Relaxed structures from a DFT study of interstitial H in amorphous In-Ga-Zn oxide (In:Ga:Zn = 5:1:3)

They can include metastable forms and reference structures, such as a clean host or a free molecule. Learned potentials proposed many of the starting structures, and made any amorphous part.

A periodic cell (Ga8HIn40O96Zn24, charge +1), relaxed in HSE06:
169
Lattice="13.0195 0 0 0 13.0195 0 0 0 13.0195" pbc="T T T"
O 10.795 10.483 0.078
O 5.466 0.56 0.202
In 1.163 1.165 0.192
In 12.843 6.325 0.155
O 0.523 8.48 0.199
In 2.661 8.909 0.347
O 9.508 2.339 0.528
In 8.963 7.285 0.542
O 11.092 7.266 0.524
O 12.111 0.586 0.591
O 6.979 7.914 0.626
In 11.554 2.803 0.74
In 7.875 3.72 0.732
In 3.805 12.467 0.732
Ga 6.361 9.63 0.822
O 3.939 5.196 0.854
In 2.039 4.23 1.027
O 5.874 3.183 1.162
In 5.082 7.013 1.184
O 2.75 10.797 1.272
O 0.541 2.772 1.425
In 11.821 9.137 1.381
Zn 9.004 0.67 1.486
Zn 9.352 10.793 1.53
O 4.868 9.063 1.694
O 7.383 10.929 1.711
O 2.202 0.498 1.924
Zn 5.694 1.276 2.048
O 0.603 5.742 2.01
O 9.679 8.951 2.042
O 2.445 8.232 2.423
Zn 11.94 12.799 2.358
O 11.02 3.795 2.495
O 12.694 10.949 2.506
Zn 1.467 11.737 2.521
O 10.043 12.387 2.552
O 7.513 0.726 2.727
In 4.705 4.158 2.676
O 8.879 6.288 2.684
O 7.913 3.946 2.789
O 2.726 3.501 2.862
O 4.763 12.587 2.857
O 5.52 6.064 2.954
In 3.612 9.742 3.193
Ga 1.616 1.981 3.293
Zn 0.999 7.402 3.266
Ga 9.616 4.536 3.412
O 12.138 8.341 3.352
In 12.563 4.769 3.517
In 6.532 11.692 3.487
O 0.157 0.721 3.584
O 5.417 2.402 3.627
Zn 7.25 5.837 3.662
In 10.116 7.68 3.651
In 7.514 2.291 4.083
H 4.697 7.095 4.224
O 2.374 11.107 4.173
O 10.855 5.719 4.341
O 0.621 3.275 4.423
O 5.314 10.185 4.353
Zn 9.61 12.155 4.408
Zn 3.465 12.678 4.424
In 12.478 10.214 4.479
O 0.865 6.189 4.81
O 2.793 1.416 4.851
O 9.165 3.364 4.897
O 4.126 4.432 5.046
In 2.116 4.547 5.105
O 4.344 7.373 5.093
O 7.777 12.228 5.072
O 10.532 10.614 5.218
Ga 12.795 0.605 5.343
O 10.887 0.573 5.525
In 4.625 2.441 5.549
O 9.174 7.885 5.478
O 0.841 9.147 5.534
O 6.982 5.556 5.582
O 0.061 11.863 5.848
O 6.691 2.402 5.979
Zn 10.328 2.347 6.067
Zn 5.075 5.8 6.101
In 5.183 9.032 6.072
Zn 10.758 5.731 6.266
Zn 0.56 7.452 6.358
In 1.81 10.675 6.526
O 3.246 12.279 6.626
O 0.453 1.616 6.743
O 11.445 3.911 6.652
Zn 7.962 6.938 6.748
In 7.803 3.962 6.755
In 10.252 8.84 6.9
Ga 7.338 12.039 6.859
In 10.967 11.97 6.949
O 1.483 4.402 7.111
O 11.69 7.215 7.146
O 6.237 10.582 7.119
O 3.523 9.578 7.249
In 2.36 0.983 7.303
Ga 0.021 3.343 7.316
O 6.287 7.761 7.343
O 9.163 5.409 7.412
O 3.891 2.316 7.463
O 9.21 2.506 7.672
O 11.564 10.097 7.668
O 8.97 11.858 7.75
O 6.351 0.252 7.791
Zn 4.501 11.311 7.844
O 4.501 5.415 7.93
O 1.319 7.537 8.192
Zn 7.636 1.618 8.373
O 8.825 8.343 8.385
Zn 7.028 9.345 8.516
O 11.989 12.718 8.565
O 6.798 3.479 8.71
In 10.339 4.045 8.696
In 2.127 5.578 8.723
O 1.458 10.618 8.742
O 12.267 3.101 9.011
In 4.691 3.546 8.988
In 5.382 6.908 9.152
In 12.298 7.178 9.189
In 2.805 8.831 9.219
O 1.742 0.665 9.323
In 12.36 10.824 9.375
O 5.024 8.923 9.545
Zn 5.645 0.241 9.626
Ga 8.676 11.804 9.635
O 4.339 11.775 9.743
In 12.55 1.204 9.791
O 0.298 5.546 9.777
O 7.29 6.35 9.844
O 2.784 3.935 9.923
O 10.44 6.099 9.864
O 3.349 6.819 9.923
Ga 8.921 7.243 9.885
O 7.312 10.644 9.916
O 7.893 0.463 10.036
O 4.723 1.791 10.354
O 12.083 8.884 10.389
O 10.243 11.204 10.424
In 2.246 11.774 10.412
O 9.351 3.607 10.478
In 7.343 4.423 10.594
In 2.619 1.99 10.739
Zn 5.513 10.369 10.709
Zn 0.264 4.126 11.036
O 10.918 1.044 11.084
O 5.231 4.56 11.059
O 2.353 9.72 11.207
O 0.045 11.553 11.244
O 0.575 2.188 11.388
Zn 10.308 9.482 11.365
In 8.977 1.625 11.451
O 9.097 8.077 11.511
Zn 10.207 5.049 11.605
Zn 0.426 9.586 11.634
In 3.502 5.66 11.708
O 7.245 2.766 11.917
O 2.562 0.01 12.068
In 11.147 12.305 12.126
In 5.135 2.623 12.315
O 1.473 5.322 12.322
O 11.829 4.467 12.449
O 3.946 7.544 12.557
O 5.733 10.818 12.561
O 3.033 2.678 12.735
O 8.553 5.351 12.657
O 8.785 12.805 12.753
Zn 6.957 12.296 12.865

A periodic cell (Ga8HIn40O96Zn24, charge +1), relaxed in r2SCAN:
169
Lattice="13.0195 0 0 0 13.0195 0 0 0 13.0195" pbc="T T T"
O 5.576 0.58 0.092
In 12.858 6.33 0.128
O 10.825 10.478 0.087
O 0.542 8.462 0.184
In 1.282 1.128 0.27
In 2.692 8.9 0.393
O 9.539 2.33 0.54
In 8.961 7.314 0.537
O 11.094 7.272 0.492
O 12.182 0.573 0.615
O 6.964 7.965 0.634
In 3.993 12.298 0.562
In 11.614 2.767 0.732
In 7.912 3.736 0.745
O 3.971 5.195 0.869
Ga 6.312 9.655 0.915
O 2.601 10.87 0.972
In 2.062 4.251 1.063
O 5.896 3.191 1.182
In 5.113 6.997 1.161
In 11.846 9.125 1.386
Zn 9.045 0.658 1.486
O 0.6 2.75 1.5
Zn 9.373 10.793 1.513
O 4.786 9.069 1.744
O 7.407 10.944 1.693
Zn 5.733 1.284 1.97
O 0.599 5.748 2.013
O 9.668 8.947 2.03
O 2.226 0.468 2.077
O 2.333 8.31 2.439
Zn 1.543 11.549 2.428
Zn 11.987 12.775 2.377
O 11.036 3.784 2.484
O 12.718 10.92 2.515
O 8.886 6.267 2.633
O 10.073 12.369 2.557
O 4.84 12.571 2.647
O 7.536 0.701 2.708
In 4.735 4.163 2.714
O 7.92 3.914 2.811
O 2.725 3.568 2.953
O 5.544 6.097 2.973
Ga 1.542 2.011 3.297
Zn 0.95 7.397 3.276
Ga 9.627 4.497 3.421
O 12.111 8.325 3.382
In 12.559 4.772 3.536
In 3.681 9.45 3.502
In 6.574 11.74 3.488
O 0.059 0.795 3.604
O 5.413 2.347 3.627
Zn 7.285 5.82 3.64
In 10.081 7.673 3.654
Zn 3.398 12.822 3.965
In 7.525 2.237 4.109
H 4.743 7.157 4.145
O 2.509 11.095 4.127
O 10.823 5.709 4.354
O 5.453 10.225 4.412
Zn 9.634 12.173 4.417
O 0.608 3.287 4.481
In 12.482 10.199 4.5
O 0.849 6.193 4.818
O 4.25 7.652 4.848
O 2.787 1.395 4.856
O 9.192 3.318 4.911
O 4.202 4.507 5.073
In 2.159 4.565 5.079
O 7.808 12.294 5.112
O 10.514 10.596 5.236
Ga 12.779 0.598 5.36
O 10.862 0.545 5.549
O 7.022 5.496 5.528
O 9.092 7.9 5.468
O 0.928 9.145 5.492
In 4.626 2.441 5.558
O 0.077 11.851 5.838
O 6.7 2.357 6.014
Zn 10.35 2.323 6.097
In 5.301 9.057 6.132
Zn 5.148 5.856 6.152
Zn 10.768 5.732 6.277
Zn 0.544 7.472 6.337
In 1.886 10.704 6.488
In 7.834 3.944 6.747
O 11.45 3.909 6.667
O 0.432 1.599 6.765
Zn 7.953 6.908 6.751
O 3.279 12.254 6.76
In 10.194 8.874 6.876
Ga 7.37 12.041 6.894
In 10.97 11.96 6.98
O 1.51 4.399 7.096
O 11.664 7.246 7.118
O 6.125 7.466 7.172
O 6.341 10.535 7.249
In 2.365 0.968 7.28
Ga 0.047 3.345 7.303
O 3.595 9.561 7.286
O 9.177 5.422 7.423
O 3.875 2.338 7.466
O 9.23 2.492 7.698
O 11.56 10.066 7.684
O 6.342 0.216 7.837
O 8.983 11.835 7.814
O 4.421 5.384 7.941
Zn 4.563 11.341 7.899
O 1.304 7.54 8.154
Zn 7.614 1.628 8.361
O 8.719 8.365 8.373
O 12.005 12.723 8.58
O 6.815 3.49 8.705
In 10.378 4.051 8.707
In 2.158 5.586 8.701
O 1.459 10.624 8.71
Zn 7.087 9.446 8.759
O 12.329 3.127 9.032
In 4.7 3.536 8.996
In 5.388 6.876 9.15
In 12.31 7.202 9.176
In 2.772 8.843 9.177
O 1.749 0.686 9.333
In 12.384 10.82 9.383
O 5.275 8.914 9.549
Zn 5.711 0.221 9.715
Ga 8.723 11.862 9.708
In 12.603 1.21 9.81
O 0.331 5.58 9.803
O 7.316 6.343 9.809
O 4.385 11.76 9.813
O 10.456 6.132 9.869
O 3.36 6.886 9.908
Ga 8.926 7.256 9.882
O 7.915 0.523 10.048
O 2.796 3.976 9.994
O 7.331 10.781 10.155
O 4.748 1.798 10.351
O 12.111 8.893 10.418
O 10.297 11.213 10.44
In 2.26 11.786 10.402
O 9.4 3.628 10.497
In 7.38 4.436 10.599
In 2.636 1.995 10.773
Zn 5.465 10.352 10.801
Zn 0.293 4.116 11.018
O 10.966 1.066 11.107
O 5.259 4.59 11.053
O 2.407 9.711 11.144
O 0.103 11.561 11.255
Zn 10.346 9.482 11.383
In 9.023 1.657 11.464
O 0.601 2.192 11.457
O 9.08 8.118 11.497
Zn 10.242 5.078 11.623
Zn 0.49 9.596 11.645
In 3.498 5.657 11.685
O 7.278 2.789 11.929
O 2.653 0.055 12.041
In 11.204 12.314 12.149
In 5.163 2.637 12.315
O 1.492 5.309 12.333
O 11.855 4.454 12.448
O 3.968 7.547 12.541
O 8.556 5.377 12.635
O 5.618 10.866 12.659
O 8.854 12.783 12.746
O 3.062 2.679 12.799
Zn 7.03 12.275 12.801

A periodic cell (Ga8HIn40O96Zn24, charge +1), relaxed in HSE06:
169
Lattice="13.0195 0 0 0 13.0195 0 0 0 13.0195" pbc="T T T"
O 5.554 0.582 0.095
In 12.856 6.324 0.149
O 10.83 10.481 0.093
O 0.538 8.46 0.189
In 1.274 1.129 0.262
In 2.679 8.887 0.407
O 9.548 2.339 0.541
In 8.969 7.311 0.539
O 11.101 7.275 0.496
O 12.183 0.578 0.611
O 6.973 7.96 0.644
In 3.981 12.311 0.565
In 11.615 2.777 0.744
In 7.913 3.734 0.728
O 3.969 5.204 0.855
Ga 6.32 9.653 0.926
In 2.068 4.24 1.045
O 2.63 10.855 0.956
O 5.903 3.195 1.159
In 5.12 7.003 1.16
In 11.841 9.124 1.385
Zn 9.045 0.663 1.499
O 0.603 2.752 1.473
Zn 9.379 10.794 1.534
O 7.408 10.931 1.724
O 4.807 9.054 1.761
O 2.221 0.454 2.05
Zn 5.738 1.286 1.973
O 0.601 5.744 2.016
O 9.681 8.941 2.033
O 2.335 8.324 2.445
Zn 1.555 11.52 2.41
Zn 11.999 12.785 2.381
O 11.05 3.792 2.488
O 12.721 10.923 2.52
O 10.08 12.378 2.568
O 4.852 12.57 2.648
O 7.536 0.722 2.728
In 4.725 4.165 2.675
O 8.897 6.278 2.659
O 7.935 3.932 2.785
O 2.735 3.557 2.913
O 5.534 6.082 2.958
Ga 1.567 2.013 3.297
Zn 0.951 7.398 3.271
Ga 9.638 4.512 3.41
O 12.112 8.341 3.377
In 12.568 4.776 3.534
In 3.695 9.45 3.497
In 6.567 11.731 3.497
O 0.074 0.813 3.612
O 5.409 2.386 3.608
Zn 7.274 5.815 3.63
In 10.096 7.677 3.656
Zn 3.393 12.806 3.954
In 7.508 2.283 4.085
H 4.737 7.164 4.146
O 2.518 11.078 4.108
O 10.845 5.713 4.35
O 5.446 10.222 4.425
Zn 9.635 12.17 4.428
O 0.637 3.311 4.461
In 12.484 10.212 4.498
O 2.809 1.395 4.828
O 0.859 6.205 4.823
O 4.25 7.668 4.838
O 9.184 3.331 4.889
O 4.168 4.514 5.081
In 2.145 4.583 5.107
O 7.801 12.25 5.112
O 10.536 10.607 5.245
Ga 12.791 0.6 5.365
In 4.613 2.461 5.533
O 7.021 5.494 5.528
O 9.138 7.898 5.479
O 0.897 9.168 5.525
O 10.88 0.553 5.566
O 0.08 11.857 5.838
O 6.682 2.387 5.977
Zn 10.343 2.339 6.078
In 5.282 9.06 6.14
Zn 5.148 5.846 6.154
Zn 10.768 5.734 6.276
Zn 0.545 7.479 6.352
In 1.858 10.705 6.519
In 7.825 3.939 6.74
O 11.453 3.911 6.67
Zn 7.954 6.91 6.732
O 0.465 1.614 6.752
O 3.242 12.245 6.782
In 10.206 8.861 6.903
Ga 7.366 12.032 6.896
In 10.972 11.967 6.985
O 1.491 4.416 7.112
O 11.667 7.243 7.144
O 6.12 7.473 7.157
O 6.323 10.539 7.249
In 2.373 0.97 7.303
Ga 0.042 3.344 7.316
O 3.577 9.548 7.299
O 3.876 2.338 7.444
O 9.169 5.408 7.413
O 9.218 2.507 7.678
O 11.527 10.085 7.705
O 6.365 0.228 7.835
O 8.984 11.847 7.81
Zn 4.535 11.311 7.905
O 4.434 5.385 7.952
O 1.306 7.526 8.176
Zn 7.635 1.629 8.385
O 8.719 8.351 8.378
O 12.011 12.724 8.584
O 6.799 3.486 8.696
In 10.361 4.041 8.696
In 2.153 5.579 8.722
O 1.444 10.619 8.72
Zn 7.091 9.451 8.755
O 12.298 3.107 9.023
In 4.688 3.531 8.985
In 5.394 6.88 9.136
In 12.306 7.181 9.189
In 2.753 8.828 9.182
O 1.751 0.683 9.342
In 12.375 10.823 9.388
O 5.295 8.899 9.552
Zn 5.674 0.222 9.678
Ga 8.73 11.872 9.704
In 12.594 1.211 9.815
O 0.328 5.567 9.804
O 7.307 6.329 9.82
O 4.369 11.75 9.815
O 10.449 6.121 9.861
O 3.371 6.878 9.91
Ga 8.918 7.24 9.886
O 2.796 3.959 9.975
O 7.952 0.534 10.051
O 7.333 10.798 10.137
O 4.74 1.8 10.344
O 12.111 8.883 10.402
O 10.294 11.216 10.45
In 2.249 11.777 10.407
O 9.386 3.625 10.484
In 7.363 4.414 10.576
In 2.635 1.991 10.773
Zn 5.479 10.351 10.799
Zn 0.299 4.12 11.042
O 10.966 1.049 11.112
O 5.25 4.575 11.059
O 2.398 9.701 11.126
O 0.095 11.544 11.252
O 0.605 2.188 11.444
Zn 10.348 9.48 11.384
In 9.033 1.654 11.477
O 9.09 8.104 11.497
Zn 10.235 5.064 11.616
Zn 0.489 9.574 11.632
In 3.51 5.668 11.692
O 7.284 2.791 11.92
O 2.635 0.047 12.041
In 11.211 12.307 12.151
In 5.166 2.637 12.304
O 1.499 5.324 12.341
O 11.855 4.458 12.458
O 3.957 7.55 12.561
O 8.575 5.377 12.659
O 5.635 10.857 12.668
O 3.069 2.68 12.778
Zn 7.019 12.282 12.814
O 8.84 12.796 12.761

A periodic cell (Ga8HIn40O96Zn24, charge +1), relaxed in r2SCAN:
169
Lattice="13.0195 0 0 0 13.0195 0 0 0 13.0195" pbc="T T T"
In 12.873 6.3 0.136
O 10.856 10.46 0.114
O 0.59 8.456 0.202
In 1.319 1.073 0.263
O 9.507 2.279 0.535
O 11.125 7.269 0.468
In 4.074 12.166 0.491
O 12.215 0.536 0.62
In 8.974 7.304 0.563
In 2.69 8.828 0.612
In 11.613 2.714 0.71
In 7.899 3.715 0.721
O 6.956 7.916 0.652
O 4.037 5.137 0.757
O 2.567 10.852 0.932
In 2.103 4.209 1.02
Ga 6.285 9.598 0.98
In 5.142 6.929 1.133
O 5.906 3.031 1.169
Zn 8.948 0.531 1.403
In 11.863 9.101 1.409
O 0.621 2.725 1.459
Zn 9.349 10.743 1.511
O 4.769 8.985 1.849
O 7.408 10.796 1.8
Zn 5.801 1.14 1.938
O 0.631 5.739 2.018
O 9.69 8.9 2.035
O 2.218 0.452 2.119
O 11.033 3.784 2.439
Zn 1.57 11.502 2.449
Zn 11.971 12.73 2.374
O 12.738 10.887 2.534
O 10.06 12.325 2.538
O 2.292 8.339 2.609
O 4.86 12.485 2.593
O 7.56 0.621 2.745
In 4.759 4.061 2.683
O 8.871 6.257 2.659
O 7.902 3.892 2.784
O 2.744 3.534 2.907
O 5.523 6.003 2.941
Ga 1.522 1.994 3.258
Zn 0.897 7.366 3.334
Ga 9.621 4.491 3.389
O 12.086 8.303 3.417
In 12.557 4.748 3.515
In 6.581 11.669 3.526
O 0.016 0.804 3.578
O 5.42 2.249 3.615
Zn 7.261 5.782 3.637
In 10.048 7.67 3.704
In 3.719 9.402 3.652
Zn 3.411 12.854 3.878
In 7.537 2.205 4.087
H 4.784 7.119 4.175
O 2.556 11.102 4.152
O 10.825 5.697 4.337
O 0.623 3.267 4.444
Zn 9.614 12.162 4.406
O 5.47 10.203 4.545
In 12.459 10.181 4.52
O 0.823 6.141 4.848
O 2.792 1.374 4.869
O 9.197 3.312 4.873
O 4.334 7.599 4.913
In 2.168 4.527 5.083
O 4.208 4.459 5.053
O 10.499 10.592 5.241
O 7.8 12.227 5.156
Ga 12.763 0.605 5.332
O 10.849 0.541 5.54
O 6.999 5.482 5.518
O 9.057 7.911 5.523
O 0.939 9.141 5.485
In 4.654 2.409 5.555
O 0.074 11.858 5.817
O 6.729 2.328 6
Zn 10.354 2.33 6.078
Zn 5.111 5.849 6.157
Zn 10.776 5.742 6.259
Zn 0.465 7.472 6.304
In 5.393 9.019 6.263
In 1.899 10.726 6.443
O 11.458 3.917 6.649
In 7.845 3.946 6.71
O 0.413 1.584 6.752
Zn 7.926 6.874 6.778
O 3.282 12.237 6.829
In 10.126 8.912 6.949
Ga 7.377 11.998 6.944
In 11.003 11.959 6.967
O 1.526 4.331 7.097
O 11.615 7.267 7.125
In 2.368 0.983 7.228
O 6.127 7.38 7.245
Ga 0.034 3.327 7.306
O 3.607 9.527 7.305
O 9.188 5.435 7.398
O 6.367 10.51 7.423
O 3.9 2.321 7.462
O 9.235 2.524 7.668
O 11.592 10.061 7.664
O 9.019 11.804 7.824
O 6.367 0.2 7.874
O 4.326 5.395 7.91
Zn 4.548 11.292 7.952
O 1.233 7.487 8.099
Zn 7.597 1.66 8.331
O 8.741 8.577 8.543
O 11.978 12.72 8.611
O 6.814 3.515 8.655
In 10.371 4.064 8.691
In 2.168 5.561 8.673
O 1.414 10.616 8.667
O 12.311 3.118 9.029
In 4.708 3.558 8.965
In 2.607 8.806 9.065
Zn 7.09 9.616 9.128
In 5.4 6.783 9.248
In 12.307 7.18 9.178
O 1.752 0.712 9.303
In 12.362 10.8 9.399
Zn 5.723 0.075 9.726
O 7.449 6.341 9.704
O 5.449 8.804 9.731
Ga 8.845 11.97 9.702
In 12.609 1.213 9.818
O 0.346 5.551 9.786
O 10.483 6.167 9.887
O 3.282 6.951 9.88
Ga 8.968 7.32 9.912
O 4.35 11.674 9.864
O 8.11 0.656 9.967
O 2.828 3.978 10.019
O 4.796 1.777 10.321
In 2.235 11.83 10.329
O 7.31 11.167 10.356
O 9.419 3.657 10.498
In 7.396 4.473 10.539
O 12.211 8.876 10.455
O 10.35 11.183 10.454
O 5.295 4.975 10.725
In 2.663 1.997 10.754
Zn 0.292 4.099 11.011
Zn 4.707 9.945 11.037
O 2.575 9.754 11.051
O 11.019 1.089 11.17
O 0.158 11.533 11.254
Zn 10.449 9.437 11.43
In 9.061 1.705 11.47
O 0.64 2.181 11.455
Zn 10.256 5.097 11.629
In 3.488 5.696 11.638
O 9.095 8.153 11.551
Zn 0.628 9.617 11.68
O 7.235 2.854 11.873
O 2.698 0.027 12.031
Zn 7.061 11.998 12.199
In 11.195 12.301 12.17
In 5.208 2.364 12.333
O 1.506 5.297 12.329
O 11.863 4.426 12.446
O 3.941 7.595 12.567
O 8.578 5.375 12.664
O 5.525 10.679 12.658
O 8.848 12.706 12.668
O 3.125 2.621 12.786
O 5.705 0.387 13.008

A periodic cell (Ga8HIn40O96Zn24, charge +1), relaxed in HSE06:
169
Lattice="13.0195 0 0 0 13.0195 0 0 0 13.0195" pbc="T T T"
O 10.865 10.46 0.123
In 12.872 6.292 0.162
O 0.593 8.458 0.215
In 1.316 1.067 0.263
O 9.516 2.288 0.531
O 11.138 7.269 0.485
In 4.083 12.152 0.479
O 12.219 0.537 0.624
In 8.983 7.301 0.567
In 11.619 2.72 0.72
In 7.901 3.71 0.702
O 4.042 5.144 0.727
O 6.962 7.911 0.655
In 2.68 8.81 0.651
O 2.599 10.832 0.936
In 2.113 4.195 0.994
Ga 6.289 9.593 0.989
O 5.916 3.028 1.146
In 5.152 6.928 1.124
Zn 8.952 0.533 1.416
O 0.626 2.726 1.429
In 11.859 9.1 1.41
Zn 9.353 10.74 1.536
O 7.407 10.774 1.834
Zn 5.808 1.133 1.935
O 4.785 8.964 1.863
O 0.632 5.74 2.027
O 9.696 8.889 2.036
O 2.199 0.445 2.116
O 11.047 3.787 2.443
Zn 1.581 11.479 2.443
Zn 11.98 12.741 2.385
O 12.741 10.893 2.544
In 4.75 4.056 2.636
O 2.3 8.346 2.637
O 10.063 12.328 2.554
O 4.872 12.478 2.588
O 8.878 6.261 2.686
O 7.561 0.636 2.761
O 7.917 3.902 2.756
O 2.759 3.513 2.854
O 5.514 5.981 2.917
Ga 1.541 1.998 3.257
Zn 0.892 7.371 3.341
Ga 9.631 4.499 3.379
O 12.082 8.32 3.412
In 12.564 4.751 3.511
In 6.576 11.662 3.535
O 0.014 0.835 3.592
O 5.412 2.28 3.59
Zn 7.248 5.769 3.628
In 10.059 7.667 3.704
In 3.739 9.402 3.652
Zn 3.406 12.847 3.861
In 7.517 2.244 4.06
O 2.572 11.089 4.146
H 4.785 7.12 4.17
O 10.844 5.696 4.332
O 0.657 3.296 4.421
Zn 9.608 12.162 4.424
In 12.449 10.194 4.518
O 5.474 10.192 4.555
O 2.813 1.373 4.855
O 9.186 3.32 4.852
O 0.824 6.154 4.859
O 4.348 7.6 4.908
O 4.166 4.466 5.059
In 2.148 4.552 5.121
O 7.787 12.195 5.162
Ga 12.766 0.609 5.341
O 10.514 10.606 5.253
In 4.638 2.433 5.526
O 6.989 5.478 5.517
O 9.099 7.91 5.529
O 0.904 9.164 5.508
O 10.86 0.548 5.565
O 0.076 11.865 5.812
O 6.703 2.36 5.955
Zn 10.342 2.345 6.061
Zn 5.102 5.856 6.149
Zn 10.771 5.739 6.259
Zn 0.457 7.484 6.319
In 5.39 9.019 6.268
In 1.875 10.732 6.449
O 0.442 1.601 6.74
In 7.827 3.937 6.705
O 11.46 3.916 6.657
Zn 7.927 6.87 6.75
O 3.249 12.229 6.851
In 10.137 8.897 6.976
Ga 7.374 11.992 6.956
In 11.004 11.961 6.977
O 1.507 4.344 7.119
O 11.612 7.26 7.149
In 2.376 0.988 7.238
O 6.133 7.392 7.24
Ga 0.026 3.325 7.325
O 3.591 9.506 7.299
O 3.908 2.318 7.447
O 9.174 5.416 7.386
O 6.346 10.518 7.43
O 9.222 2.542 7.65
O 11.569 10.074 7.682
O 9.021 11.801 7.822
O 6.402 0.226 7.881
O 4.321 5.414 7.909
Zn 4.507 11.235 7.952
O 1.226 7.48 8.114
Zn 7.637 1.66 8.384
O 8.751 8.559 8.549
O 6.792 3.506 8.648
O 11.993 12.719 8.613
In 10.353 4.058 8.682
In 2.159 5.568 8.689
O 1.408 10.613 8.665
In 4.687 3.581 8.945
O 12.28 3.1 9.027
In 2.584 8.802 9.057
Zn 7.096 9.617 9.139
In 5.403 6.788 9.242
In 12.302 7.163 9.19
O 1.759 0.719 9.313
In 12.365 10.8 9.402
Zn 5.552 0.147 9.614
O 7.445 6.332 9.723
O 5.458 8.795 9.739
Ga 8.873 11.964 9.703
In 12.602 1.211 9.824
O 0.341 5.543 9.787
O 10.48 6.152 9.877
O 3.28 6.959 9.878
Ga 8.967 7.304 9.918
O 4.321 11.674 9.85
O 8.207 0.657 9.971
O 2.824 3.983 10.007
O 4.764 1.813 10.314
In 2.217 11.831 10.334
O 12.224 8.864 10.442
O 7.379 11.128 10.374
O 9.403 3.657 10.487
In 7.375 4.455 10.513
O 10.379 11.185 10.462
O 5.283 4.996 10.701
In 2.645 2.017 10.756
Zn 0.284 4.108 11.03
O 2.575 9.754 11.02
Zn 4.693 9.919 11.048
O 11.039 1.078 11.19
O 0.164 11.517 11.251
O 0.641 2.181 11.449
Zn 10.455 9.439 11.431
In 9.087 1.706 11.483
Zn 10.247 5.086 11.624
In 3.49 5.718 11.635
O 9.125 8.129 11.555
Zn 0.639 9.596 11.671
O 7.234 2.856 11.858
O 2.687 0.018 12.041
Zn 7.075 11.993 12.164
In 11.203 12.296 12.18
In 5.213 2.346 12.328
O 1.509 5.314 12.34
O 11.859 4.43 12.457
O 3.924 7.604 12.59
O 8.598 5.374 12.694
O 5.533 10.668 12.662
O 8.853 12.71 12.685
O 3.139 2.619 12.764
O 5.691 0.38 12.998
